Relaxed structures from a DFT study of Sn on Ge's site at the extrinsic stacking fault on (111) in Ge (Fd-3m)

They can include metastable forms, forms that only their symmetry keeps from distorting, and reference structures, such as a clean host or a free molecule. Many lattices were held, and may come from another functional. Learned potentials proposed many of the starting structures, and made any amorphous part.

A periodic cell with the fault and a point defect at one site (167 Ge and 1 Sn atoms), relaxed in r2SCAN:
168
Lattice="12.0491 -6.9566 0 0 13.9131 0 0 0 22.9983" pbc="T T T"
Ge 10.037 -3.477 2.431
Ge 4.015 0 2.439
Ge 8.032 -0.001 2.434
Ge 12.045 0 2.431
Ge 2.009 3.476 2.439
Ge 6.023 3.477 2.439
Ge 10.043 3.479 2.431
Ge 4.016 6.956 2.433
Ge 8.036 6.957 2.43
Ge 12.048 6.955 2.433
Ge 2.007 10.43 2.43
Ge 6.023 10.43 2.431
Ge 12.044 -4.636 3.245
Ge 6.025 -1.166 3.245
Ge 8.038 2.32 3.245
Ge 2.004 5.8 3.245
Ge 6.029 5.8 3.245
Ge 2.007 12.747 3.245
Ge 8.032 -4.638 3.251
Ge 10.04 -1.16 3.253
Ge 4.016 2.318 3.268
Ge 10.041 5.797 3.253
Ge 0 9.275 3.251
Ge 4.016 9.274 3.253
Ge 12.037 -4.637 5.699
Ge 6.026 -1.17 5.699
Ge 10.04 -1.161 5.712
Ge 4.015 2.318 5.732
Ge 8.041 2.32 5.699
Ge 12.047 2.318 5.709
Ge 2 5.804 5.699
Ge 6.03 5.804 5.699
Ge 10.038 5.795 5.712
Ge 4.014 9.275 5.712
Ge 8.031 9.274 5.709
Ge 2.003 12.742 5.699
Ge 4.015 -2.318 6.532
Ge 8.034 -2.322 6.536
Ge 1.986 1.146 6.508
Ge 6.044 1.147 6.509
Ge 10.044 1.157 6.536
Ge 0.001 4.636 6.532
Ge 8.03 4.636 6.532
Ge 12.045 4.634 6.536
Ge 4.016 4.661 6.508
Ge 2.006 8.119 6.536
Ge 6.025 8.119 6.535
Ge 10.036 8.114 6.536
Ge 4.016 -2.315 9.013
Ge 8.048 -2.336 9.018
Ge 1.9 1.096 8.972
Ge 6.133 1.096 8.973
Ge 10.063 1.154 9.017
Ge 0.003 4.635 9.014
Ge 8.028 4.635 9.014
Ge 12.033 4.62 9.017
Ge 4.016 4.763 8.973
Ge 2.001 8.137 9.017
Ge 6.031 8.138 9.017
Ge 10.018 8.11 9.017
Ge 12.013 -4.643 9.837
Ge 6.044 -1.189 9.838
Ge 10.045 -1.163 9.838
Sn 4.015 2.319 9.838
Ge 8.067 2.314 9.838
Ge 1.993 5.828 9.838
Ge 6.038 5.829 9.838
Ge 10.035 5.793 9.838
Ge -0.001 9.274 9.843
Ge 4.015 9.28 9.838
Ge 8.032 9.274 9.843
Ge 1.986 12.724 9.837
Ge 8.035 -4.637 12.297
Ge 2.008 -1.158 12.295
Ge 6.029 -1.157 12.296
Ge 10.046 -1.161 12.294
Ge 0.003 2.316 12.295
Ge 8.034 2.316 12.296
Ge 2.013 5.798 12.296
Ge 6.024 5.798 12.295
Ge 10.04 5.795 12.294
Ge 0.002 9.275 12.297
Ge 4.018 9.279 12.294
Ge 4.019 2.319 12.424
Ge 6.026 -3.477 13.118
Ge 10.044 -3.481 13.118
Ge 4.017 -0.019 13.149
Ge 8.037 -0.002 13.119
Ge 1.994 3.487 13.149
Ge 10.041 3.476 13.118
Ge 0.003 6.955 13.118
Ge 4.018 6.96 13.119
Ge 8.032 6.956 13.118
Ge 12.048 6.954 13.119
Ge 2.009 10.436 13.118
Ge 6.042 3.488 13.15
Ge 6.027 -3.48 15.599
Ge 10.042 -3.478 15.599
Ge 0.003 0 15.601
Ge 4.018 -0.015 15.621
Ge 8.034 0 15.601
Ge 1.998 3.485 15.621
Ge 6.039 3.485 15.622
Ge 10.044 3.478 15.599
Ge 0.001 6.956 15.599
Ge 4.019 6.955 15.601
Ge 8.036 6.957 15.599
Ge 2.01 10.433 15.599
Ge 8.036 -4.638 16.42
Ge 12.046 -4.64 16.431
Ge 6.032 -1.164 16.431
Ge 10.043 -1.16 16.422
Ge 4.019 2.319 16.419
Ge 8.042 2.317 16.431
Ge 2.01 5.804 16.431
Ge 6.029 5.804 16.431
Ge 10.044 5.797 16.422
Ge 0.003 9.275 16.42
Ge 4.019 9.275 16.421
Ge 2.006 12.749 16.431
Ge 8.034 -4.638 18.879
Ge 6.029 -1.162 18.886
Ge 10.044 -1.161 18.88
Ge -0.001 2.316 18.886
Ge 4.018 2.318 18.878
Ge 8.037 2.316 18.886
Ge 2.01 5.8 18.886
Ge 6.026 5.8 18.886
Ge 10.042 5.796 18.88
Ge 0.002 9.274 18.879
Ge 4.018 9.276 18.88
Ge 2.006 12.752 18.886
Ge 4.018 -2.319 19.699
Ge 8.037 -2.32 19.7
Ge 2.011 1.159 19.699
Ge 6.026 1.159 19.699
Ge 10.045 1.158 19.7
Ge 0.003 4.637 19.699
Ge 4.019 4.637 19.699
Ge 8.035 4.637 19.699
Ge 2.01 8.118 19.699
Ge 6.027 8.118 19.699
Ge 10.041 8.114 19.699
Ge 0 11.592 19.699
Ge 10.041 -5.798 22.156
Ge 4.017 -2.319 22.157
Ge 8.034 -2.32 22.156
Ge 2.009 1.159 22.157
Ge 6.025 1.158 22.158
Ge 10.042 1.158 22.156
Ge 0.001 4.636 22.158
Ge 4.017 4.636 22.157
Ge 8.033 4.636 22.158
Ge 2.009 8.115 22.156
Ge 6.025 8.115 22.156
Ge 0 11.593 22.156
Ge 6.025 -3.48 22.973
Ge 10.041 -3.478 22.973
Ge 0.001 -0.001 22.974
Ge 4.017 0 22.978
Ge 8.034 -0.001 22.974
Ge 2.01 3.477 22.978
Ge 6.025 3.477 22.978
Ge 10.043 3.478 22.973
Ge 0 6.956 22.973
Ge 4.018 6.956 22.974
Ge 8.035 6.956 22.972
Ge 2.009 10.433 22.973

A periodic cell with the fault and a point defect at one site (167 Ge and 1 Sn atoms), relaxed in r2SCAN:
168
Lattice="12.0491 -6.9566 0 0 13.9131 0 0 0 22.9983" pbc="T T T"
Ge 6.023 -3.478 2.438
Ge 10.031 -3.472 2.42
Ge -0.001 -0.001 2.431
Ge 4.018 -0.001 2.431
Ge 8.031 0.001 2.438
Ge 2.009 3.479 2.431
Ge 6.035 3.484 2.42
Ge 10.043 3.479 2.438
Ge 0 6.954 2.438
Ge 4.017 6.954 2.438
Ge 8.035 6.957 2.438
Ge 2.009 10.422 2.42
Ge 12.037 -4.63 3.23
Ge 4.03 2.326 3.23
Ge 2.009 12.738 3.23
Ge 8.032 -4.636 3.253
Ge 6.024 -1.159 3.257
Ge 10.039 -1.159 3.253
Ge 8.035 2.321 3.254
Ge 2.009 5.795 3.258
Ge 6.028 5.797 3.254
Ge 10.044 5.798 3.258
Ge 0.002 9.273 3.254
Ge 4.016 9.273 3.254
Ge 8.033 -4.636 5.713
Ge 12.032 -4.628 5.68
Ge 6.024 -1.159 5.716
Ge 10.04 -1.16 5.713
Ge 4.033 2.328 5.68
Ge 8.033 2.319 5.713
Ge 2.008 5.796 5.717
Ge 6.026 5.797 5.713
Ge 10.041 5.797 5.717
Ge 0.001 9.274 5.713
Ge 4.016 9.275 5.713
Ge 2.008 12.734 5.68
Ge 2.008 1.159 6.4
Ge 10.041 -5.795 6.537
Ge 8.033 -2.318 6.538
Ge 12.048 -2.319 6.537
Ge 6.025 1.162 6.537
Ge 10.042 1.16 6.537
Ge 4.019 4.637 6.537
Ge 8.034 4.638 6.539
Ge 2.009 8.115 6.539
Ge 6.026 8.116 6.537
Ge 0.002 11.593 6.537
Ge 4.015 11.593 6.537
Ge 8.028 -2.316 9.019
Ge 12.027 -2.291 9.02
Sn 2.008 1.159 9.011
Ge 6.061 1.165 9.02
Ge 10.041 1.16 9.017
Ge 8.038 4.64 9.019
Ge 12.036 4.603 9.02
Ge 4.04 4.666 9.02
Ge 2.009 8.11 9.019
Ge 6.025 8.116 9.018
Ge 10.005 8.121 9.02
Ge 4.03 11.56 9.021
Ge 6.021 -1.158 9.841
Ge 10.024 -1.144 9.842
Ge 8.054 2.325 9.843
Ge 12.044 2.295 9.843
Ge 2.008 5.792 9.842
Ge 6.042 5.812 9.843
Ge 10.044 5.799 9.842
Ge 4.021 9.252 9.843
Ge 8.01 9.282 9.843
Ge 11.942 -4.577 9.881
Ge 4.122 2.38 9.882
Ge 2.007 12.63 9.882
Ge 8.031 -4.636 12.298
Ge 12.03 -4.626 12.321
Ge 6.027 -1.16 12.296
Ge 10.039 -1.158 12.298
Ge 4.037 2.33 12.322
Ge 8.037 2.321 12.299
Ge 2.01 5.799 12.297
Ge 6.029 5.798 12.299
Ge 10.041 5.796 12.297
Ge 0.002 9.272 12.299
Ge 4.017 9.272 12.299
Ge 2.009 12.73 12.322
Ge 10.027 -3.47 13.14
Ge 4.018 -0.002 13.115
Ge 8.033 0.002 13.119
Ge 12.047 -0.003 13.119
Ge 2.008 3.48 13.115
Ge 6.039 3.486 13.141
Ge 10.044 3.476 13.12
Ge 4.019 6.954 13.12
Ge 8.034 6.959 13.12
Ge 12.048 6.955 13.115
Ge 2.009 10.417 13.141
Ge 6.023 10.434 13.119
Ge 10.033 -3.474 15.614
Ge 0 -0.001 15.595
Ge 4.016 -0.001 15.596
Ge 8.032 0.001 15.599
Ge 2.008 3.477 15.596
Ge 6.033 3.482 15.615
Ge 10.043 3.477 15.6
Ge 0 6.953 15.6
Ge 4.018 6.954 15.6
Ge 8.034 6.957 15.6
Ge 2.009 10.424 15.614
Ge 6.023 10.434 15.599
Ge 6.024 -1.159 16.419
Ge 10.04 -1.155 16.427
Ge -0.001 2.319 16.419
Ge 4.019 2.319 16.42
Ge 8.039 2.317 16.427
Ge 12.047 2.314 16.428
Ge 2.01 5.795 16.419
Ge 6.028 5.801 16.428
Ge 10.043 5.797 16.419
Ge 4.021 9.271 16.427
Ge 8.029 9.274 16.427
Ge 2.009 12.751 16.42
Ge 2.008 -1.16 18.878
Ge 6.023 -1.16 18.875
Ge 10.04 -1.158 18.883
Ge 0 2.317 18.877
Ge 4.017 2.318 18.878
Ge 8.036 2.317 18.884
Ge 12.048 2.315 18.884
Ge 2.008 5.793 18.876
Ge 6.026 5.798 18.884
Ge 10.043 5.797 18.876
Ge 4.018 9.271 18.884
Ge 8.03 9.274 18.883
Ge 10.041 -5.798 19.695
Ge 4.017 -2.32 19.695
Ge 8.03 -2.318 19.695
Ge 2.009 1.159 19.696
Ge 6.026 1.158 19.695
Ge 10.042 1.158 19.706
Ge 0 4.636 19.695
Ge 4.018 4.637 19.695
Ge 8.037 4.638 19.695
Ge 2.009 8.111 19.695
Ge 6.025 8.115 19.706
Ge 0.001 11.592 19.695
Ge 10.041 -5.797 22.153
Ge 8.028 -2.317 22.151
Ge 2.009 1.159 22.155
Ge 6.025 1.159 22.153
Ge 10.041 1.159 22.163
Ge -0.001 4.637 22.153
Ge 4.018 4.637 22.153
Ge 8.039 4.64 22.152
Ge 2.009 8.109 22.152
Ge 6.025 8.114 22.163
Ge 0.001 11.593 22.153
Ge 4.016 11.592 22.153
Ge 6.024 -3.478 22.977
Ge 10.036 -3.476 22.964
Ge 0 -0.001 22.972
Ge 4.018 -0.001 22.971
Ge 8.032 0 22.977
Ge 2.009 3.479 22.971
Ge 6.032 3.481 22.964
Ge 10.043 3.479 22.978
Ge 0.001 6.954 22.977
Ge 4.017 6.954 22.978
Ge 8.036 6.956 22.977
Ge 2.009 10.427 22.964

A periodic cell with the fault and a point defect at one site (167 Ge and 1 Sn atoms), relaxed in r2SCAN:
168
Lattice="12.0491 -6.9566 0 0 13.9131 0 0 0 22.9983" pbc="T T T"
Ge 6.023 -3.478 2.436
Ge 10.027 -3.47 2.414
Ge 0 -0.001 2.437
Ge 4.019 -0.001 2.437
Ge 8.032 0.002 2.436
Ge 2.009 3.48 2.437
Ge 6.04 3.486 2.413
Ge 10.045 3.478 2.435
Ge -0.001 6.954 2.435
Ge 4.019 6.953 2.435
Ge 8.035 6.959 2.435
Ge 2.01 10.417 2.414
Ge 12.03 -4.625 3.227
Ge 4.038 2.331 3.226
Ge 2.01 12.73 3.226
Ge 8.031 -4.636 3.253
Ge 6.027 -1.16 3.256
Ge 10.039 -1.158 3.253
Ge 8.038 2.322 3.252
Ge 2.01 5.798 3.255
Ge 6.03 5.798 3.252
Ge 10.042 5.797 3.255
Ge 0.002 9.272 3.252
Ge 4.017 9.271 3.253
Ge 11.943 -4.577 5.671
Ge 6.021 -1.158 5.715
Ge 10.024 -1.144 5.713
Ge 8.055 2.326 5.712
Ge 12.045 2.295 5.712
Ge 4.124 2.38 5.671
Ge 2.009 5.792 5.714
Ge 6.043 5.812 5.712
Ge 10.045 5.799 5.714
Ge 4.021 9.252 5.712
Ge 8.01 9.282 5.713
Ge 2.008 12.63 5.671
Ge 8.028 -2.316 6.537
Ge 12.028 -2.291 6.535
Sn 2.009 1.159 6.541
Ge 6.062 1.165 6.535
Ge 10.042 1.16 6.539
Ge 8.04 4.641 6.537
Ge 12.037 4.604 6.536
Ge 4.04 4.666 6.535
Ge 2.009 8.11 6.537
Ge 6.025 8.116 6.54
Ge 10.006 8.121 6.535
Ge 4.03 11.561 6.535
Ge 10.04 -5.795 9.019
Ge 8.032 -2.319 9.018
Ge 12.047 -2.319 9.019
Ge 6.026 1.161 9.018
Ge 10.042 1.159 9.02
Ge 4.019 4.637 9.019
Ge 8.034 4.637 9.017
Ge 2.009 8.115 9.017
Ge 6.025 8.115 9.02
Ge 0.002 11.593 9.019
Ge 4.015 11.592 9.019
Ge 2.008 1.159 9.151
Ge 8.032 -4.637 9.843
Ge 6.023 -1.16 9.839
Ge 10.039 -1.161 9.842
Ge 8.033 2.319 9.843
Ge 2.008 5.796 9.839
Ge 6.025 5.795 9.843
Ge 10.041 5.797 9.839
Ge 0.001 9.274 9.842
Ge 4.015 9.274 9.843
Ge 12.032 -4.629 9.873
Ge 4.032 2.327 9.873
Ge 2.008 12.734 9.873
Ge 8.032 -4.636 12.298
Ge 12.037 -4.63 12.319
Ge 6.025 -1.159 12.295
Ge 10.039 -1.159 12.297
Ge 4.031 2.326 12.318
Ge 8.035 2.321 12.297
Ge 2.009 5.796 12.294
Ge 6.028 5.797 12.297
Ge 10.043 5.798 12.295
Ge 0.002 9.273 12.297
Ge 4.016 9.273 12.297
Ge 2.009 12.738 12.319
Ge 10.031 -3.473 13.133
Ge 0 -0.001 13.121
Ge 4.017 -0.001 13.121
Ge 8.032 0.002 13.117
Ge 2.008 3.478 13.12
Ge 6.035 3.484 13.134
Ge 10.043 3.478 13.117
Ge -0.001 6.954 13.116
Ge 4.018 6.954 13.117
Ge 8.034 6.958 13.117
Ge 2.008 10.423 13.133
Ge 6.022 10.434 13.117
Ge 10.036 -3.476 15.609
Ge 0 -0.001 15.599
Ge 4.016 -0.001 15.599
Ge 8.032 0.001 15.598
Ge 2.008 3.477 15.599
Ge 6.03 3.48 15.609
Ge 10.043 3.478 15.597
Ge -0.001 6.954 15.597
Ge 4.017 6.954 15.597
Ge 8.034 6.957 15.598
Ge 2.008 10.428 15.609
Ge 6.023 10.434 15.598
Ge 2.009 -1.161 16.42
Ge 6.025 -1.159 16.418
Ge 10.04 -1.156 16.424
Ge -0.001 2.319 16.42
Ge 4.018 2.319 16.42
Ge 8.037 2.318 16.423
Ge 12.048 2.315 16.423
Ge 2.009 5.796 16.418
Ge 6.027 5.8 16.424
Ge 10.042 5.797 16.418
Ge 4.019 9.272 16.424
Ge 8.03 9.275 16.424
Ge 2.008 -1.16 18.878
Ge 6.022 -1.159 18.874
Ge 10.04 -1.158 18.881
Ge 0 2.318 18.878
Ge 4.017 2.318 18.878
Ge 8.035 2.318 18.88
Ge 2.008 5.794 18.874
Ge 6.026 5.798 18.88
Ge 10.043 5.798 18.874
Ge -0.001 9.273 18.88
Ge 4.018 9.273 18.88
Ge 8.03 9.275 18.881
Ge 10.041 -5.797 19.695
Ge 4.017 -2.319 19.695
Ge 8.029 -2.317 19.692
Ge 2.009 1.159 19.697
Ge 6.026 1.159 19.695
Ge 10.042 1.159 19.701
Ge 0 4.637 19.695
Ge 4.017 4.638 19.694
Ge 8.037 4.64 19.692
Ge 2.009 8.111 19.692
Ge 6.025 8.115 19.702
Ge 0 11.594 19.694
Ge 8.026 -2.315 22.148
Ge 8.041 4.642 22.147
Ge 2.009 8.107 22.148
Ge 10.042 -5.796 22.153
Ge 4.016 -2.32 22.153
Ge 2.009 1.159 22.157
Ge 6.025 1.16 22.153
Ge 10.041 1.159 22.159
Ge 0 4.636 22.153
Ge 4.018 4.637 22.153
Ge 6.025 8.115 22.159
Ge 0.002 11.594 22.152
Ge 6.023 -3.478 22.975
Ge 10.033 -3.473 22.959
Ge 0.001 0 22.975
Ge 4.018 0 22.975
Ge 8.032 0.001 22.975
Ge 2.009 3.478 22.975
Ge 6.035 3.483 22.959
Ge 10.045 3.479 22.974
Ge 0.001 6.954 22.975
Ge 4.018 6.954 22.975
Ge 8.036 6.958 22.975
Ge 2.009 10.425 22.959

A periodic cell with the fault and a point defect at one site (167 Ge and 1 Sn atoms), relaxed in r2SCAN:
168
Lattice="12.0491 -6.9566 0 0 13.9131 0 0 0 22.9983" pbc="T T T"
Ge 6.024 -3.477 2.434
Ge 10.043 -3.479 2.435
Ge 4.017 -0.02 2.403
Ge 8.037 -0.002 2.436
Ge 1.992 3.487 2.404
Ge 6.042 3.488 2.403
Ge 10.039 3.478 2.435
Ge 0.002 6.955 2.435
Ge 4.017 6.96 2.436
Ge 8.032 6.955 2.435
Ge 12.046 6.955 2.436
Ge 2.008 10.436 2.435
Ge 4.018 2.319 3.12
Ge 8.033 -4.637 3.251
Ge 2.006 -1.158 3.255
Ge 6.028 -1.158 3.255
Ge 10.045 -1.161 3.258
Ge 0.001 2.316 3.256
Ge 8.034 2.316 3.256
Ge 2.012 5.798 3.256
Ge 6.023 5.798 3.255
Ge 10.039 5.796 3.257
Ge 0 9.275 3.252
Ge 4.017 9.279 3.257
Ge 8.033 -4.639 5.71
Ge 12.014 -4.642 5.718
Ge 6.046 -1.189 5.717
Ge 10.046 -1.163 5.718
Sn 4.017 2.318 5.711
Ge 8.068 2.314 5.718
Ge 1.994 5.829 5.717
Ge 6.039 5.829 5.717
Ge 10.035 5.793 5.717
Ge 0.001 9.275 5.71
Ge 4.017 9.28 5.717
Ge 1.987 12.724 5.717
Ge 4.017 -2.315 6.542
Ge 8.049 -2.337 6.538
Ge 10.065 1.154 6.538
Ge 0.005 4.635 6.542
Ge 8.029 4.635 6.543
Ge 12.034 4.62 6.538
Ge 2.002 8.138 6.538
Ge 6.033 8.138 6.538
Ge 10.019 8.11 6.538
Ge 1.902 1.097 6.582
Ge 6.133 1.097 6.582
Ge 4.017 4.761 6.582
Ge 4.017 -2.317 9.023
Ge 8.036 -2.322 9.019
Ge 1.989 1.147 9.047
Ge 6.046 1.147 9.046
Ge 10.045 1.158 9.02
Ge 0.002 4.637 9.024
Ge 8.032 4.636 9.024
Ge 12.047 4.635 9.02
Ge 4.017 4.661 9.047
Ge 2.007 8.12 9.02
Ge 6.026 8.12 9.02
Ge 10.038 8.115 9.02
Ge 8.032 -4.638 9.845
Ge 10.042 -1.161 9.842
Ge 4.017 2.318 9.822
Ge 10.04 5.796 9.842
Ge -0.001 9.275 9.846
Ge 4.016 9.276 9.842
Ge 12.039 -4.636 9.855
Ge 6.027 -1.17 9.855
Ge 8.043 2.321 9.855
Ge 2.001 5.804 9.855
Ge 6.032 5.804 9.855
Ge 2.005 12.743 9.854
Ge 8.034 -4.637 12.299
Ge 12.045 -4.634 12.305
Ge 6.026 -1.165 12.304
Ge 10.042 -1.159 12.297
Ge 4.018 2.319 12.282
Ge 8.04 2.322 12.305
Ge 2.004 5.801 12.305
Ge 6.031 5.801 12.305
Ge 10.042 5.798 12.297
Ge 0.001 9.276 12.299
Ge 4.018 9.276 12.297
Ge 2.009 12.748 12.304
Ge 10.038 -3.476 13.124
Ge 0 0 13.117
Ge 4.017 0.001 13.114
Ge 8.033 0 13.117
Ge 12.046 0.002 13.124
Ge 2.01 3.478 13.115
Ge 6.024 3.478 13.114
Ge 10.045 3.481 13.124
Ge 4.017 6.957 13.117
Ge 8.037 6.959 13.123
Ge 2.009 10.43 13.123
Ge 6.025 10.43 13.124
Ge 10.039 -3.477 15.601
Ge 0 0 15.595
Ge 4.016 0.001 15.595
Ge 8.032 0 15.595
Ge 12.047 0.001 15.602
Ge 2.009 3.478 15.596
Ge 6.024 3.478 15.595
Ge 10.043 3.479 15.602
Ge 4.016 6.956 15.595
Ge 8.035 6.958 15.601
Ge 2.008 10.433 15.601
Ge 6.024 10.433 15.601
Ge 8.034 -4.637 16.424
Ge 2.009 -1.159 16.417
Ge 6.025 -1.159 16.417
Ge 10.038 -1.157 16.42
Ge 0.001 2.319 16.417
Ge 4.017 2.319 16.42
Ge 8.033 2.319 16.417
Ge 2.009 5.798 16.418
Ge 6.025 5.798 16.417
Ge 10.044 5.799 16.419
Ge 0.001 9.276 16.424
Ge 4.017 9.273 16.419
Ge 8.033 -4.637 18.881
Ge 2.008 -1.16 18.874
Ge 6.024 -1.16 18.875
Ge 10.037 -1.157 18.874
Ge -0.001 2.319 18.875
Ge 4.017 2.319 18.878
Ge 8.033 2.319 18.875
Ge 2.008 5.797 18.875
Ge 6.025 5.797 18.875
Ge 10.045 5.8 18.874
Ge 0 9.275 18.881
Ge 4.016 9.27 18.874
Ge 10.042 -5.796 19.696
Ge 8.032 -2.318 19.697
Ge 12.044 -2.316 19.684
Ge 2.008 1.159 19.693
Ge 6.026 1.159 19.694
Ge 10.04 1.16 19.697
Ge 4.017 4.639 19.694
Ge 8.038 4.641 19.684
Ge 2.009 8.115 19.697
Ge 6.025 8.115 19.696
Ge 0.002 11.595 19.696
Ge 4.017 11.589 19.684
Ge 12.04 -2.313 22.138
Ge 8.043 4.644 22.138
Ge 4.017 11.583 22.138
Ge 10.042 -5.795 22.155
Ge 8.032 -2.319 22.155
Ge 2.008 1.159 22.151
Ge 6.026 1.159 22.152
Ge 10.041 1.161 22.156
Ge 4.017 4.639 22.152
Ge 2.008 8.115 22.156
Ge 6.026 8.115 22.155
Ge 0.002 11.594 22.155
Ge 6.024 -3.479 22.973
Ge 10.042 -3.476 22.973
Ge 0.001 0 22.974
Ge 4.017 -0.016 22.951
Ge 8.034 0 22.975
Ge 1.995 3.486 22.951
Ge 6.04 3.487 22.951
Ge 10.042 3.48 22.973
Ge 0 6.956 22.974
Ge 4.017 6.957 22.975
Ge 8.035 6.957 22.973
Ge 2.01 10.434 22.973

A periodic cell with the fault and a point defect at one site (167 Ge and 1 Sn atoms), relaxed in r2SCAN:
168
Lattice="12.0491 -6.9566 0 0 13.9131 0 0 0 22.9983" pbc="T T T"
Ge 6.03 -3.481 2.437
Ge 10.027 -3.446 2.44
Sn 0.001 0 2.435
Ge 4.053 -0.004 2.44
Ge 8.033 0 2.437
Ge 2.023 3.51 2.44
Ge 6.02 3.475 2.438
Ge 10.021 3.45 2.44
Ge 0.002 6.962 2.438
Ge 4.017 6.957 2.436
Ge 7.998 6.953 2.44
Ge 2.03 10.406 2.439
Ge 8.036 -4.639 3.259
Ge 2.117 -1.221 3.301
Ge 6.047 -1.166 3.259
Ge 10.038 -1.137 3.258
Ge 4.014 2.317 3.259
Ge 8.018 2.304 3.258
Ge 0.001 2.441 3.299
Ge 9.936 5.737 3.3
Ge 2.015 5.819 3.258
Ge 6.004 5.79 3.258
Ge 0.001 9.279 3.259
Ge 4.034 9.261 3.258
Ge 8.031 -4.637 5.717
Ge 2.03 -1.172 5.745
Ge 6.029 -1.162 5.719
Ge 10.043 -1.156 5.718
Ge 0.001 2.342 5.744
Ge 4.019 2.318 5.718
Ge 8.031 2.317 5.719
Ge 2.009 5.799 5.719
Ge 6.023 5.794 5.718
Ge 10.021 5.785 5.743
Ge 0.002 9.274 5.717
Ge 4.021 9.273 5.718
Ge 10.04 -5.796 6.537
Ge 8.038 -2.318 6.54
Ge 2.011 1.161 6.538
Ge 6.027 1.157 6.541
Ge 10.042 1.162 6.541
Ge 4.016 4.638 6.541
Ge 2.012 8.117 6.54
Ge 6.027 8.112 6.54
Ge 0.001 11.593 6.538
Ge 4.033 -2.328 6.562
Ge 8.02 4.629 6.562
Ge 0.002 4.655 6.562
Ge 10.042 -5.797 9.018
Ge 4.026 -2.324 9.035
Ge 8.036 -2.319 9.02
Ge 2.01 1.159 9.019
Ge 6.026 1.158 9.021
Ge 10.043 1.161 9.021
Ge 0.001 4.646 9.036
Ge 4.017 4.636 9.021
Ge 8.027 4.633 9.035
Ge 2.011 8.116 9.021
Ge 6.027 8.114 9.02
Ge 0.002 11.594 9.018
Ge 8.034 -4.639 9.841
Ge 2.011 -1.161 9.841
Ge 6.03 -1.159 9.847
Ge 10.039 -1.156 9.847
Ge 0 2.319 9.84
Ge 4.017 2.317 9.842
Ge 8.033 2.314 9.847
Ge 2.012 5.799 9.847
Ge 6.021 5.797 9.847
Ge 10.041 5.796 9.84
Ge 0.002 9.275 9.842
Ge 4.019 9.27 9.846
Ge 8.034 -4.637 12.295
Ge 2.01 -1.159 12.294
Ge 6.029 -1.158 12.298
Ge 10.04 -1.158 12.298
Ge 0.002 2.318 12.294
Ge 4.02 2.319 12.295
Ge 8.035 2.316 12.298
Ge 2.013 5.797 12.298
Ge 6.024 5.799 12.298
Ge 10.043 5.797 12.293
Ge 0.002 9.274 12.295
Ge 4.018 9.272 12.298
Ge 6.024 -3.478 13.114
Ge 10.042 -3.479 13.115
Ge 0.001 -0.001 13.116
Ge 4.018 -0.001 13.115
Ge 8.034 0 13.125
Ge 2.009 3.477 13.115
Ge 6.028 3.479 13.114
Ge 10.043 3.478 13.115
Ge 0.001 6.954 13.114
Ge 4.017 6.956 13.124
Ge 8.034 6.956 13.114
Ge 2.01 10.434 13.115
Ge 6.02 -3.476 15.592
Ge 10.04 -3.479 15.594
Ge 0 -0.001 15.595
Ge 4.017 0 15.594
Ge 8.033 -0.001 15.602
Ge 2.009 3.477 15.594
Ge 6.029 3.48 15.592
Ge 10.042 3.477 15.594
Ge 0 6.95 15.592
Ge 4.016 6.956 15.601
Ge 8.032 6.957 15.594
Ge 2.008 10.433 15.594
Ge 8.028 -4.635 16.408
Ge 2.01 -1.16 16.415
Ge 6.024 -1.159 16.42
Ge 10.042 -1.161 16.42
Ge 0.001 2.32 16.415
Ge 4.023 2.322 16.408
Ge 8.035 2.32 16.419
Ge 2.009 5.795 16.419
Ge 6.026 5.798 16.419
Ge 10.04 5.796 16.415
Ge 0.001 9.269 16.408
Ge 4.016 9.276 16.42
Ge 8.022 -4.632 18.862
Ge 2.008 -1.16 18.872
Ge 6.023 -1.158 18.878
Ge 10.04 -1.161 18.878
Ge -0.001 2.319 18.872
Ge 4.025 2.324 18.862
Ge 8.034 2.319 18.877
Ge 2.008 5.795 18.877
Ge 6.025 5.798 18.877
Ge 10.039 5.796 18.872
Ge -0.001 9.264 18.861
Ge 4.014 9.276 18.878
Ge 10.028 -5.79 19.672
Ge 4.016 -2.318 19.696
Ge 8.031 -2.319 19.695
Ge 2.021 1.167 19.672
Ge 6.025 1.161 19.695
Ge 10.041 1.158 19.695
Ge 0 4.637 19.696
Ge 4.018 4.638 19.695
Ge 8.033 4.638 19.696
Ge 2.007 8.114 19.694
Ge 6.023 8.117 19.694
Ge 0 11.579 19.672
Ge 10.022 -5.786 22.123
Ge 2.025 1.169 22.123
Ge -0.001 11.574 22.123
Ge 4.018 -2.32 22.155
Ge 8.033 -2.319 22.155
Ge 6.024 1.159 22.155
Ge 10.041 1.161 22.155
Ge 0 4.64 22.155
Ge 4.015 4.636 22.155
Ge 8.03 4.636 22.155
Ge 2.008 8.117 22.154
Ge 6.025 8.116 22.155
Ge -0.001 0.002 22.841
Ge 6.027 -3.479 22.976
Ge 10.043 -3.476 22.975
Ge 4.017 -0.001 22.975
Ge 8.034 0 22.975
Ge 2.006 3.479 22.976
Ge 6.023 3.477 22.977
Ge 10.039 3.48 22.976
Ge 0.001 6.959 22.977
Ge 4.017 6.956 22.974
Ge 8.032 6.954 22.975
Ge 2.01 10.436 22.975
